Relaxed structures from a DFT study of Cu at the coincidence interface of Ir(111) with Ti-terminated TiN(111)

They can include metastable forms and reference structures, such as a clean host or a free molecule. Learned potentials proposed many of the starting structures, and made any amorphous part.

A periodic cell (CuIr95N39Ti52), relaxed in r2SCAN with the first 42 atoms held:
187
Lattice="10.8748 0 0 -5.4374 9.4178 0 5.4374 -3.1393 22.7769" pbc="T T T"
N 8.325 -2.415 18.509
N 11.258 -1.698 18.538
N 14.237 -1.001 18.509
N 6.295 -0.256 18.518
N 9.211 0.513 18.538
N 12.149 1.181 18.538
N 10.056 3.412 18.509
N 2.066 4.091 18.518
N 7.945 5.579 18.518
N -0.002 6.277 18.484
N 4.222 1.892 18.575
N 7.121 2.71 18.575
N 4.963 4.812 18.575
Ti 12.946 -2.128 19.702
Ti 5.066 -1.48 19.694
Ti 7.995 -0.733 19.702
Ti 10.873 -0.001 19.678
Ti 2.955 0.66 19.691
Ti 5.984 1.402 19.691
Ti 8.822 2.229 19.691
Ti 11.678 2.857 19.702
Ti 3.658 3.531 19.691
Ti 6.664 4.481 19.691
Ti 9.62 5.127 19.694
Ti 1.621 5.767 19.694
Ti 4.53 6.526 19.691
Ir 9.544 -0.803 21.832
Ir 12.232 -0.751 21.832
Ir 10.843 1.551 21.832
Ir -0.002 6.277 21.841
Ir 4.015 -0.765 21.875
Ir 6.721 -0.771 21.879
Ir 8.104 1.493 21.891
Ir 2.676 1.65 21.891
Ir 9.526 3.86 21.875
Ir 1.407 3.979 21.879
Ir 8.178 6.206 21.879
Ir 2.766 6.319 21.875
Ir 5.526 6.272 21.891
Ir 5.365 1.597 22.014
Ir 6.806 3.848 22.014
Ir 4.136 3.97 22.014
Ir -0.025 1.555 1.378
Ir 2.701 1.567 1.37
Ir 5.459 1.567 1.365
Ir 8.161 1.553 1.367
Ir -1.399 3.918 1.415
Ir 1.318 3.895 1.398
Ir 4.064 3.899 1.364
Ir 6.775 3.938 1.375
Ir 2.738 6.239 1.405
Ir -2.724 6.327 1.408
Ir -0.001 6.277 1.442
Ir 5.441 6.289 1.369
Ir 1.398 8.611 1.399
Ir 4.096 8.617 1.38
Ir -4.08 8.655 1.379
Ir -1.34 8.667 1.404
Ir 1.354 0.79 3.591
Ir 4.076 0.799 3.598
Ir 6.796 0.78 3.597
Ir 9.508 0.772 3.592
Ir -0.024 3.128 3.601
Ir 2.714 3.131 3.596
Ir 5.435 3.137 3.591
Ir 8.137 3.131 3.598
Ir -1.373 5.495 3.612
Ir 1.362 5.477 3.611
Ir 4.085 5.478 3.598
Ir 6.792 5.494 3.596
Ir 2.732 7.831 3.599
Ir 5.441 7.846 3.592
Ir -2.719 7.865 3.605
Ir 0.006 7.856 3.61
Ir 2.718 0.006 5.817
Ir 5.445 0.01 5.818
Ir 8.169 0 5.811
Ir 10.881 0.002 5.822
Ir 1.353 2.337 5.806
Ir 4.077 2.341 5.821
Ir 6.793 2.359 5.816
Ir 9.51 2.353 5.811
Ir -0.011 4.69 5.802
Ir 2.715 4.672 5.819
Ir 5.427 4.699 5.818
Ir 8.136 4.718 5.815
Ir -1.37 7.076 5.803
Ir 1.368 7.056 5.801
Ir 4.077 7.055 5.816
Ir 6.785 7.074 5.812
Ir 4.122 -0.773 8.009
Ir 6.835 -0.79 8.007
Ir 9.528 -0.809 8.044
Ir 12.232 -0.773 8.041
Ir 5.463 1.571 8.029
Ir 8.143 1.576 8.038
Ir 10.834 1.564 8.038
Ir 1.333 3.885 8.004
Ir 4.076 3.894 8.025
Ir 6.77 3.928 8.029
Ir 9.474 3.933 8.009
Ir 2.715 6.216 8.015
Ir -0.004 6.27 7.967
Ir 5.425 6.256 8.039
Ir 8.132 6.319 8.003
Cu 2.722 1.545 8.052
Ir 1.297 5.436 10.184
Ir -1.376 5.56 10.166
Ir 0.071 7.808 10.176
Ir 9.509 0.742 10.35
Ir 4.161 0.765 10.332
Ir 6.859 0.755 10.312
Ir 2.685 3.045 10.319
Ir -0.08 3.13 10.282
Ir 5.426 3.127 10.332
Ir 8.131 3.199 10.301
Ir 4.019 5.427 10.312
Ir 6.78 5.552 10.305
Ir 2.751 7.762 10.285
Ir -2.674 7.932 10.283
Ir 5.456 7.856 10.35
Ir 1.319 0.793 10.367
Ti 4.889 -1.401 12.492
Ti 7.921 -0.664 12.495
Ti 10.884 0.005 12.496
Ti 2.873 0.742 12.478
Ti 5.801 1.472 12.489
Ti 8.796 2.125 12.481
Ti 0.9 2.891 12.5
Ti 3.807 3.652 12.482
Ti 6.688 4.287 12.487
Ti 9.648 4.938 12.491
Ti 1.774 5.887 12.496
Ti 4.633 6.557 12.48
Ti 7.49 7.186 12.49
N 9.6 -1.183 13.643
N 12.536 -0.517 13.646
N 10.486 1.698 13.645
N 0.471 4.605 13.613
N -1.687 6.707 13.607
N 1.213 7.526 13.611
N 4.575 0.255 13.667
N 7.508 0.998 13.674
N 2.542 2.418 13.678
N 5.433 3.139 13.694
N 8.363 3.838 13.661
N 3.365 5.326 13.668
N 6.253 6.003 13.671
Ti 6.264 -0.232 14.846
Ti 2.101 4.112 14.846
Ti 7.943 5.541 14.84
Ti -0.004 6.28 14.806
Ti 11.275 -1.697 14.867
Ti 3.328 -0.976 14.852
Ti 9.203 0.5 14.863
Ti 12.141 1.198 14.866
Ti 4.184 1.929 14.858
Ti 7.11 2.666 14.856
Ti 10.051 3.375 14.854
Ti 5.009 4.828 14.858
Ti 2.925 7.023 14.855
N 12.956 -2.187 16.084
N 5.014 -1.453 16.073
N 7.94 -0.71 16.086
N 10.874 -0.001 16.091
N 2.933 0.711 16.099
N 5.857 1.453 16.11
N 8.79 2.185 16.096
N 11.724 2.896 16.086
N 3.765 3.618 16.111
N 6.685 4.346 16.109
N 9.622 5.07 16.073
N 1.669 5.801 16.075
N 4.585 6.52 16.097
Ti 6.684 -1.927 17.324
Ti 9.604 -1.199 17.316
Ti 12.544 -0.5 17.316
Ti 4.609 0.231 17.34
Ti 7.542 0.976 17.33
Ti 10.469 1.696 17.316
Ti 2.508 2.395 17.33
Ti 8.365 3.876 17.34
Ti 0.425 4.588 17.325
Ti 3.333 5.307 17.339
Ti 6.256 6.043 17.329
Ti 9.197 6.75 17.324
Ti 5.436 3.138 17.376

A periodic cell (CuIr95N39Ti52), relaxed in r2SCAN with the first 42 atoms held:
187
Lattice="10.8748 0 0 -5.4374 9.4178 0 5.4374 -3.1393 22.7769" pbc="T T T"
N 8.325 -2.415 18.509
N 11.258 -1.698 18.538
N 14.237 -1.001 18.509
N 6.295 -0.256 18.518
N 9.211 0.513 18.538
N 12.149 1.181 18.538
N 10.056 3.412 18.509
N 2.066 4.091 18.518
N 7.945 5.579 18.518
N -0.002 6.277 18.484
N 4.222 1.892 18.575
N 7.121 2.71 18.575
N 4.963 4.812 18.575
Ti 12.946 -2.128 19.702
Ti 5.066 -1.48 19.694
Ti 7.995 -0.733 19.702
Ti 10.873 -0.001 19.678
Ti 2.955 0.66 19.691
Ti 5.984 1.402 19.691
Ti 8.822 2.229 19.691
Ti 11.678 2.857 19.702
Ti 3.658 3.531 19.691
Ti 6.664 4.481 19.691
Ti 9.62 5.127 19.694
Ti 1.621 5.767 19.694
Ti 4.53 6.526 19.691
Ir 9.544 -0.803 21.832
Ir 12.232 -0.751 21.832
Ir 10.843 1.551 21.832
Ir -0.002 6.277 21.841
Ir 4.015 -0.765 21.875
Ir 6.721 -0.771 21.879
Ir 8.104 1.493 21.891
Ir 2.676 1.65 21.891
Ir 9.526 3.86 21.875
Ir 1.407 3.979 21.879
Ir 8.178 6.206 21.879
Ir 2.766 6.319 21.875
Ir 5.526 6.272 21.891
Ir 5.365 1.597 22.014
Ir 6.806 3.848 22.014
Ir 4.136 3.97 22.014
Ir -0.025 1.56 1.378
Ir 2.697 1.567 1.376
Ir 5.463 1.568 1.375
Ir 8.161 1.557 1.365
Ir -1.405 3.924 1.405
Ir 1.317 3.899 1.399
Ir 4.064 3.908 1.376
Ir 6.781 3.945 1.367
Ir 2.738 6.242 1.404
Ir -2.726 6.326 1.4
Ir -0.003 6.28 1.442
Ir 5.442 6.292 1.368
Ir 1.397 8.614 1.398
Ir 4.096 8.62 1.381
Ir -4.081 8.659 1.378
Ir -1.342 8.669 1.406
Ir 1.351 0.794 3.595
Ir 4.078 0.801 3.6
Ir 6.798 0.786 3.598
Ir 9.508 0.776 3.589
Ir -0.024 3.133 3.6
Ir 2.711 3.138 3.598
Ir 5.434 3.139 3.594
Ir 8.138 3.136 3.598
Ir -1.374 5.499 3.61
Ir 1.36 5.484 3.609
Ir 4.088 5.481 3.597
Ir 6.792 5.499 3.596
Ir 2.735 7.838 3.599
Ir 5.439 7.85 3.593
Ir -2.722 7.869 3.6
Ir 0.006 7.857 3.61
Ir 2.713 0.006 5.814
Ir 5.457 0.012 5.811
Ir 8.17 0.004 5.808
Ir 10.867 0.001 5.815
Ir 1.352 2.337 5.814
Ir 4.079 2.348 5.823
Ir 9.508 2.347 5.817
Ir 6.798 2.36 5.816
Ir -0.012 4.702 5.8
Ir 2.718 4.693 5.81
Ir 5.423 4.713 5.819
Ir 8.135 4.724 5.811
Ir -1.368 7.079 5.801
Ir 1.378 7.068 5.805
Ir 4.075 7.064 5.813
Ir 6.77 7.083 5.822
Ir 4.116 -0.754 8.009
Ir 6.834 -0.781 7.997
Ir 12.249 -0.761 8.044
Ir 2.723 1.571 8.044
Ir 5.461 1.582 8.03
Ir 8.145 1.595 8.035
Ir 10.853 1.579 8.04
Ir 1.336 3.892 8.004
Ir 4.075 3.906 8.03
Ir 6.774 3.938 8.029
Ir 9.472 3.945 8.011
Ir 2.713 6.226 8.005
Ir 0.001 6.285 7.969
Ir 5.429 6.259 8.039
Ir 8.127 6.321 8.005
Cu 9.535 -0.801 8.059
Ir 1.295 5.45 10.175
Ir -1.373 5.567 10.167
Ir 0.073 7.82 10.175
Ir 1.313 0.795 10.342
Ir 4.151 0.771 10.306
Ir 6.866 0.757 10.295
Ir 2.665 3.103 10.309
Ir 5.438 3.143 10.342
Ir -0.093 3.15 10.297
Ir 8.131 3.212 10.305
Ir 4.032 5.457 10.295
Ir 6.788 5.559 10.307
Ir 2.773 7.777 10.308
Ir -2.666 7.922 10.292
Ir 9.503 0.746 10.355
Ir 5.476 7.863 10.395
Ti 4.885 -1.41 12.494
Ti 7.915 -0.669 12.492
Ti 10.873 -0.012 12.511
Ti 2.876 0.73 12.479
Ti 5.805 1.473 12.486
Ti 8.81 2.109 12.467
Ti 0.902 2.887 12.495
Ti 3.815 3.644 12.488
Ti 6.692 4.283 12.488
Ti 9.643 4.934 12.494
Ti 1.772 5.881 12.495
Ti 4.624 6.551 12.494
Ti 7.48 7.186 12.492
N 12.532 -0.517 13.647
N 10.489 1.693 13.645
N 0.47 4.6 13.609
N -1.69 6.702 13.608
N 1.21 7.52 13.611
N 9.594 -1.187 13.651
N 4.574 0.252 13.664
N 7.509 0.995 13.671
N 2.546 2.412 13.673
N 5.437 3.134 13.696
N 8.364 3.832 13.661
N 3.365 5.32 13.667
N 6.251 6.002 13.673
Ti 6.259 -0.235 14.843
Ti 2.101 4.107 14.843
Ti 7.939 5.539 14.843
Ti -0.007 6.274 14.809
Ti 11.276 -1.7 14.872
Ti 3.328 -0.982 14.851
Ti 9.199 0.497 14.866
Ti 12.141 1.196 14.87
Ti 4.187 1.922 14.858
Ti 7.112 2.664 14.855
Ti 10.05 3.371 14.852
Ti 5.009 4.823 14.86
Ti 2.922 7.018 14.854
N 12.956 -2.188 16.087
N 5.013 -1.455 16.073
N 7.937 -0.713 16.086
N 10.872 -0.002 16.092
N 2.933 0.709 16.097
N 5.857 1.451 16.109
N 8.79 2.183 16.096
N 11.724 2.895 16.085
N 3.764 3.614 16.11
N 6.685 4.343 16.11
N 9.622 5.067 16.073
N 1.667 5.797 16.074
N 4.583 6.517 16.099
Ti 6.684 -1.928 17.325
Ti 9.604 -1.2 17.317
Ti 12.544 -0.501 17.317
Ti 4.608 0.23 17.339
Ti 7.542 0.976 17.33
Ti 10.469 1.694 17.315
Ti 2.509 2.395 17.33
Ti 8.366 3.876 17.339
Ti 0.425 4.587 17.325
Ti 3.332 5.305 17.341
Ti 6.257 6.041 17.331
Ti 9.197 6.749 17.326
Ti 5.437 3.137 17.375

A periodic cell (CuIr95N39Ti52), relaxed in r2SCAN with the first 42 atoms held:
187
Lattice="10.8748 0 0 -5.4374 9.4178 0 5.4374 -3.1393 22.7769" pbc="T T T"
N 8.325 -2.415 18.509
N 11.258 -1.698 18.538
N 14.237 -1.001 18.509
N 6.295 -0.256 18.518
N 9.211 0.513 18.538
N 12.149 1.181 18.538
N 10.056 3.412 18.509
N 2.066 4.091 18.518
N 7.945 5.579 18.518
N -0.002 6.277 18.484
N 4.222 1.892 18.575
N 7.121 2.71 18.575
N 4.963 4.812 18.575
Ti 12.946 -2.128 19.702
Ti 5.066 -1.48 19.694
Ti 7.995 -0.733 19.702
Ti 10.873 -0.001 19.678
Ti 2.955 0.66 19.691
Ti 5.984 1.402 19.691
Ti 8.822 2.229 19.691
Ti 11.678 2.857 19.702
Ti 3.658 3.531 19.691
Ti 6.664 4.481 19.691
Ti 9.62 5.127 19.694
Ti 1.621 5.767 19.694
Ti 4.53 6.526 19.691
Ir 9.544 -0.803 21.832
Ir 12.232 -0.751 21.832
Ir 10.843 1.551 21.832
Ir -0.002 6.277 21.841
Ir 4.015 -0.765 21.875
Ir 6.721 -0.771 21.879
Ir 8.104 1.493 21.891
Ir 2.676 1.65 21.891
Ir 9.526 3.86 21.875
Ir 1.407 3.979 21.879
Ir 8.178 6.206 21.879
Ir 2.766 6.319 21.875
Ir 5.526 6.272 21.891
Ir 5.365 1.597 22.014
Ir 6.806 3.848 22.014
Ir 4.136 3.97 22.014
Ir -0.024 1.562 1.38
Ir 2.702 1.572 1.368
Ir 5.46 1.573 1.366
Ir 8.162 1.559 1.368
Ir -1.406 3.927 1.407
Ir 1.319 3.9 1.4
Ir 4.065 3.904 1.368
Ir 6.781 3.947 1.368
Ir 2.739 6.244 1.406
Ir -2.725 6.327 1.402
Ir -0.003 6.281 1.444
Ir 5.444 6.294 1.371
Ir 1.398 8.615 1.4
Ir 4.096 8.623 1.38
Ir -4.079 8.66 1.382
Ir -1.341 8.671 1.406
Ir 1.353 0.798 3.59
Ir 4.082 0.806 3.595
Ir 6.8 0.788 3.597
Ir 9.509 0.782 3.592
Ir -0.021 3.136 3.598
Ir 2.714 3.141 3.598
Ir 5.436 3.144 3.591
Ir 8.139 3.138 3.598
Ir -1.37 5.501 3.615
Ir 1.363 5.487 3.608
Ir 4.087 5.487 3.597
Ir 6.792 5.501 3.601
Ir 2.734 7.841 3.6
Ir -2.718 7.877 3.607
Ir 0.008 7.862 3.61
Ir 5.442 7.853 3.591
Ir 2.721 0.011 5.814
Ir 5.457 0.015 5.814
Ir 8.172 0.011 5.815
Ir 10.874 0.008 5.82
Ir 1.356 2.348 5.816
Ir 4.081 2.355 5.82
Ir 6.8 2.369 5.819
Ir 9.512 2.363 5.815
Ir -0.01 4.709 5.802
Ir 2.716 4.694 5.814
Ir 5.43 4.716 5.818
Ir 8.139 4.729 5.81
Ir -1.364 7.084 5.803
Ir 1.371 7.066 5.804
Ir 4.078 7.066 5.819
Ir 6.785 7.082 5.811
Ir 6.841 -0.775 8.008
Ir 9.53 -0.798 8.048
Ir 12.248 -0.752 8.04
Ir 4.114 -0.745 8.015
Ir 2.731 1.577 8.028
Ir 5.456 1.593 8.035
Ir 8.151 1.592 8.041
Ir 1.333 3.896 8.013
Ir 4.085 3.908 8.024
Ir 6.777 3.949 8.029
Ir 9.475 3.959 8.007
Ir 2.72 6.228 8.023
Ir -0.001 6.289 7.972
Ir 5.428 6.272 8.039
Ir 8.132 6.326 8.008
Ir 10.856 1.583 8.052
Cu 2.666 3.109 10.205
Ir 1.296 5.45 10.189
Ir -1.373 5.581 10.176
Ir 0.066 7.837 10.183
Ir 4.16 0.792 10.32
Ir 6.863 0.783 10.312
Ir 5.454 3.145 10.341
Ir -0.116 3.152 10.29
Ir 8.13 3.229 10.315
Ir 4.019 5.43 10.312
Ir 6.774 5.566 10.31
Ir 2.755 7.765 10.295
Ir -2.672 7.956 10.297
Ir 1.33 0.825 10.361
Ir 9.521 0.761 10.356
Ir 5.473 7.887 10.362
Ti 4.893 -1.426 12.506
Ti 7.912 -0.669 12.495
Ti 10.863 -0.012 12.515
Ti 2.868 0.694 12.482
Ti 5.797 1.468 12.491
Ti 8.784 2.117 12.485
Ti 0.876 2.874 12.486
Ti 3.833 3.656 12.478
Ti 6.692 4.285 12.492
Ti 9.644 4.93 12.495
Ti 1.778 5.873 12.502
Ti 4.635 6.549 12.486
Ti 7.491 7.176 12.492
N 9.592 -1.19 13.649
N 10.48 1.697 13.645
N 2.55 2.407 13.628
N 0.468 4.595 13.613
N -1.688 6.696 13.617
N 1.214 7.516 13.617
N 12.528 -0.528 13.65
N 4.574 0.241 13.668
N 7.502 0.991 13.681
N 5.424 3.137 13.691
N 8.361 3.832 13.669
N 3.373 5.317 13.665
N 6.253 5.999 13.678
Ti 6.261 -0.237 14.847
Ti 4.174 1.922 14.848
Ti 2.103 4.096 14.83
Ti 7.942 5.536 14.846
Ti -0.002 6.269 14.814
Ti 11.275 -1.7 14.871
Ti 3.328 -0.986 14.859
Ti 9.197 0.497 14.869
Ti 12.145 1.2 14.853
Ti 7.103 2.662 14.858
Ti 10.048 3.368 14.856
Ti 5.008 4.822 14.862
Ti 2.927 7.013 14.855
N 12.954 -2.191 16.088
N 5.013 -1.459 16.076
N 7.938 -0.716 16.087
N 10.872 -0.002 16.091
N 2.93 0.708 16.096
N 5.852 1.451 16.109
N 8.786 2.182 16.098
N 11.726 2.893 16.082
N 3.761 3.611 16.105
N 6.683 4.343 16.112
N 9.622 5.065 16.075
N 1.67 5.792 16.073
N 4.584 6.516 16.099
Ti 6.683 -1.928 17.326
Ti 9.602 -1.202 17.32
Ti 12.543 -0.502 17.316
Ti 4.609 0.23 17.34
Ti 7.542 0.976 17.331
Ti 10.471 1.692 17.314
Ti 2.508 2.393 17.329
Ti 8.365 3.874 17.341
Ti 0.426 4.585 17.323
Ti 3.33 5.304 17.34
Ti 6.255 6.041 17.331
Ti 9.197 6.748 17.328
Ti 5.435 3.135 17.376

A slab (CuIr96N39Ti52, net moment 7.4 μB), relaxed in r2SCAN with the first 42 atoms held:
188
Lattice="10.8748 0 0 -5.4374 9.4178 0 0 0 33.45" pbc="T T F"
N 9.21 0.513 12.511
N 1.273 1.18 12.511
N 4.221 1.892 12.548
N 7.12 2.71 12.548
N -0.82 3.412 12.482
N 2.065 4.091 12.491
N 4.962 4.812 12.548
N -2.931 5.579 12.491
N -0.003 6.277 12.458
N 2.887 7.002 12.482
N 5.82 7.72 12.511
N -2.076 8.417 12.482
N 0.857 9.162 12.491
Ti 2.953 0.66 13.664
Ti 5.983 1.402 13.664
Ti 8.821 2.228 13.664
Ti 0.802 2.857 13.676
Ti 3.657 3.531 13.664
Ti 6.663 4.481 13.664
Ti -1.256 5.127 13.667
Ti 1.619 5.767 13.667
Ti 4.529 6.525 13.664
Ti -3.367 7.29 13.676
Ti -0.372 7.937 13.667
Ti 2.556 8.684 13.676
Ti 5.435 9.417 13.651
Ir -0.034 1.551 15.805
Ir -1.351 3.859 15.848
Ir -0.003 6.277 15.814
Ir 2.764 6.319 15.848
Ir 4.106 8.614 15.805
Ir -4.081 8.667 15.805
Ir -1.423 8.653 15.848
Ir 8.103 1.493 15.865
Ir 2.675 1.649 15.865
Ir 1.406 3.979 15.853
Ir -2.698 6.206 15.853
Ir 5.525 6.271 15.865
Ir 1.283 8.647 15.853
Ir 5.364 1.596 15.988
Ir 6.804 3.847 15.988
Ir 4.135 3.97 15.988
Cu -0.003 6.277 4.647
Ti 2.924 0.72 6.499
Ti 5.852 1.447 6.507
Ti 8.783 2.173 6.499
Ti 0.83 2.905 6.494
Ti 3.76 3.621 6.507
Ti 6.689 4.346 6.506
Ti -1.258 5.065 6.517
Ti 1.673 5.796 6.517
Ti 4.595 6.52 6.499
Ti -3.341 7.241 6.494
Ti -0.426 7.97 6.517
Ti 2.499 8.685 6.494
Ti 5.434 9.416 6.494
N 4.596 0.252 7.619
N 7.528 0.967 7.609
N -0.417 1.689 7.605
N 2.508 2.409 7.609
N 5.434 3.138 7.617
N 8.352 3.854 7.619
N 0.417 4.584 7.615
N 3.355 5.307 7.619
N 6.267 6.036 7.609
N -1.679 6.759 7.615
N 1.253 7.487 7.615
N 4.177 8.213 7.605
N -3.769 8.929 7.605
Ti 9.199 0.484 8.812
Ti 1.254 1.204 8.812
Ti 4.184 1.928 8.827
Ti 7.107 2.66 8.827
Ti -0.844 3.378 8.822
Ti 2.09 4.098 8.821
Ti 5.012 4.825 8.827
Ti -2.936 5.554 8.821
Ti -0.003 6.277 8.821
Ti 2.929 6.998 8.822
Ti 5.851 7.725 8.812
Ti -2.093 8.455 8.822
Ti 0.838 9.179 8.821
N 2.928 0.718 10.065
N 5.856 1.453 10.076
N 8.783 2.177 10.065
N 0.841 2.892 10.058
N 3.764 3.615 10.076
N 6.683 4.345 10.076
N -1.26 5.068 10.057
N 1.672 5.793 10.057
N 4.592 6.518 10.065
N -3.357 7.239 10.058
N -0.422 7.97 10.057
N 2.507 8.7 10.058
N 5.434 9.416 10.06
Ti 4.613 0.233 11.319
Ti 7.544 0.977 11.31
Ti -0.408 1.695 11.295
Ti 2.508 2.391 11.31
Ti 8.36 3.878 11.319
Ti 0.423 4.585 11.31
Ti 3.33 5.301 11.319
Ti 6.251 6.045 11.31
Ti -1.68 6.754 11.31
Ti 1.249 7.491 11.309
Ti 4.168 8.217 11.296
Ti -3.768 8.919 11.295
Ti 5.434 3.138 11.35
Ir 1.344 0.803 18.115
Ir 9.502 0.763 18.115
Ir 0.006 3.152 18.119
Ir -1.343 5.479 18.135
Ir 1.357 5.517 18.135
Ir -2.714 7.833 18.119
Ir -0.025 7.837 18.136
Ir 2.699 7.848 18.119
Ir 5.457 7.848 18.115
Ir 4.033 0.783 18.155
Ir 6.756 0.759 18.151
Ir 5.434 3.138 18.193
Ir 8.176 3.102 18.155
Ir 2.713 3.184 18.151
Ir 4.094 5.53 18.155
Ir 6.833 5.472 18.151
Ir 8.152 0 20.343
Ir -1.349 2.341 20.345
Ir 1.36 2.354 20.343
Ir 0.008 4.705 20.344
Ir -1.369 7.055 20.344
Ir 1.354 7.072 20.345
Ir 4.08 7.079 20.345
Ir 6.795 7.06 20.343
Ir -2.737 9.412 20.345
Ir 5.435 9.417 20.333
Ir 6.797 2.344 20.364
Ir 4.067 2.356 20.364
Ir -2.708 4.693 20.353
Ir 2.723 4.726 20.354
Ir 5.442 4.714 20.364
Ir -0.021 9.413 20.354
Ir -0.001 1.566 22.576
Ir 2.713 1.565 22.578
Ir 5.434 1.566 22.578
Ir 8.158 1.566 22.578
Ir -1.359 3.921 22.57
Ir 1.357 3.922 22.57
Ir 4.074 3.925 22.578
Ir 6.797 3.923 22.578
Ir -2.721 6.278 22.57
Ir -0.002 6.277 22.564
Ir 2.717 6.28 22.571
Ir 5.435 6.282 22.578
Ir -4.083 8.632 22.577
Ir -1.365 8.63 22.571
Ir 1.358 8.632 22.57
Ir 4.077 8.634 22.577
Ir 1.357 0.782 24.786
Ir 4.075 0.782 24.783
Ir 6.795 0.783 24.782
Ir 9.515 0.783 24.787
Ir 0 3.138 24.782
Ir 2.716 3.139 24.782
Ir 5.436 3.138 24.784
Ir 8.157 3.137 24.783
Ir -1.359 5.491 24.779
Ir 1.357 5.495 24.779
Ir 4.076 5.495 24.783
Ir 6.796 5.493 24.782
Ir -2.721 7.845 24.782
Ir -0.004 7.846 24.779
Ir 2.715 7.848 24.783
Ir 5.435 7.848 24.787
Ir 8.154 0.001 26.956
Ir -1.359 2.353 26.955
Ir 1.361 2.353 26.956
Ir 4.077 2.352 26.954
Ir 6.795 2.353 26.954
Ir 0.001 4.707 26.952
Ir 2.718 4.708 26.953
Ir 5.436 4.707 26.954
Ir 8.156 4.706 26.953
Ir -1.361 7.06 26.952
Ir 1.358 7.063 26.952
Ir 4.076 7.063 26.955
Ir 6.794 7.06 26.955
Ir -2.72 9.415 26.955
Ir -0.003 9.416 26.953
Ir 5.436 9.416 26.958
